Relaxed surfaces of TeO2 (P41212)

Miller indices refer to the conventional cell with roughly a = 4.8 Å, c = 7.6 Å. A slab's termination, or an adsorbate's site, needn't be the most stable one. Unless it was free, the lattice is the bulk crystal's, which may come from another functional.

A (212) slab (48 O and 24 Te atoms), relaxed in r2SCAN+rVV10 with the first 27 atoms held:
72
Lattice="9.0073 0 0 -2.5446 10.3982 0 0 0 27.1785" pbc="T T F"
O 2.025 0.837 11.932
O 5.954 3.319 11.876
O 4.117 5.489 12.136
O 2.236 3.591 12.297
O 7.315 0.95 12.42
Te 0.747 2.44 12.464
O 6.608 8.263 12.548
O -0.341 4.252 12.58
Te 6.867 4.829 12.553
Te 0.97 10.314 12.642
Te 3.858 7.504 12.731
O 2.058 7.083 13.127
O 3.409 9.309 13.743
O -0.519 6.827 13.799
O 4.117 1.08 14.003
O -0.308 9.581 14.164
O 4.771 6.94 14.287
Te -1.797 8.429 14.331
Te 6.867 0.421 14.42
O 6.608 3.854 14.415
O 6.122 10.242 14.447
Te 0.97 5.905 14.509
Te 3.858 3.096 14.598
O 2.058 2.675 14.994
O 3.409 4.901 15.61
O -0.519 2.419 15.666
O 1.572 7.07 15.87
O -0.34 2.255 7.895
O 1.962 10.397 8.48
Te 1.084 1.856 8.886
O -0.202 6.748 8.905
Te 3.089 9.07 8.876
O -1.634 10.362 9.018
Te 6.662 6.144 9.06
O 4.843 5.493 9.451
O 6.18 7.869 9.773
O 2.061 5.352 9.944
O 2.145 8.041 10.265
O 4.122 9.893 10.265
O 0.18 2.291 10.625
Te 3.573 4.471 10.646
O 7.38 5.334 10.584
Te 0.675 6.815 10.55
Te -2.048 9.373 10.76
Te 6.346 1.477 10.875
O -0.307 8.699 10.86
O 4.571 1.123 11.315
O -0.299 5.205 16.021
O 4.668 2.48 16.248
Te 7.286 4.021 16.177
O 6.083 5.807 16.318
Te 4.303 6.41 16.314
Te 1.222 9.018 16.433
O 4.107 9.917 16.36
Te 0.981 1.49 16.459
O -0.542 8.556 16.764
O 3.336 0.332 17.648
O 1.915 2.589 17.661
O 6.057 8.521 17.802
O 8.643 1.06 17.953
Te 4.015 2.028 18.034
O 2.084 8.372 18.025
Te 4.652 10.26 18.138
O 4.088 5.567 18.215
Te -1.597 7.35 18.321
O 5.841 1.361 18.353
O -0.442 8.235 19.574
O 6.192 6.64 19.81
Te 1.594 8.144 19.903
Te 4.316 6.238 19.963
O 1.754 6.336 20.006
O 3.765 8.038 19.963

A (110) slab (32 O and 16 Te atoms), relaxed in r2SCAN+rVV10:
48
Lattice="6.7705 0 0 0 7.6297 0 0 0 27.8009" pbc="T T F"
O 5.559 6.765 6.894
Te 0.28 5.767 7.359
Te 3.524 7.305 7.36
O 1.385 7.254 7.621
O 3.9 1.109 8.45
O 3.513 5.833 8.494
O 0.565 2.437 9.214
O 6.583 5.349 9.153
O 4.846 3.386 10.011
O 2.18 4.32 10.233
Te 0.161 3.762 10.379
Te 3.669 1.992 10.465
Te 3.378 5.727 10.6
Te 0.155 0.221 10.659
O 2.242 7.229 10.682
O 4.926 0.696 11.044
O 0.682 1.553 11.884
O 6.599 6.399 11.855
O 3.733 2.598 12.491
O 2.906 5.429 12.64
O 5.424 4.5 13.338
O 1.352 3.509 13.607
Te 3.39 3.967 13.745
Te 6.602 5.887 13.833
Te 0.169 2.073 13.968
Te 3.38 0.152 14.056
O 5.419 7.324 14.194
O 1.346 0.685 14.463
O 3.864 1.614 15.161
O 3.037 6.413 15.31
O 0.171 2.584 15.946
O 6.089 5.368 15.917
O 1.844 4.511 16.757
O 4.529 3.414 17.119
Te 6.615 4.036 17.142
Te 3.392 1.913 17.201
Te 3.101 5.807 17.336
Te 6.609 7.577 17.422
O 4.59 0.505 17.568
O 1.924 7.2 17.79
O 0.187 1.534 18.648
O 6.206 6.252 18.587
O 3.257 2.018 19.307
O 2.87 4.924 19.351
O 5.386 3.44 20.18
Te 6.491 1.953 20.442
Te 3.247 3.49 20.441
O 1.211 2.95 20.907

A (001) slab (16 O and 8 Te atoms), relaxed in r2SCAN+rVV10:
24
Lattice="4.7874 0 0 0 4.7874 0 0 0 30.4475" pbc="T T F"
O 2.664 0.844 8.153
Te 0.96 0.268 8.357
O 1.276 3.281 9.039
O 0.619 0.996 10.086
Te 2.117 2.417 10.572
O 3.184 4.159 11.003
O 0.842 2.943 11.869
Te 4.442 4.644 12.313
O 2.864 1.243 12.83
O 3.882 3.619 13.803
Te 2.303 2.297 14.303
O 1.09 0.635 14.771
O 3.483 1.759 15.676
Te 4.697 0.097 16.144
O 1.488 3.563 16.645
O 0.471 1.151 17.617
Te 2.049 2.537 18.134
O 3.236 4.238 18.579
O 0.79 3.022 19.445
Te 4.51 4.764 19.876
O 3.013 1.398 20.361
O 3.669 3.9 21.409
Te 3.354 2.126 22.091
O 0.27 1.55 22.295
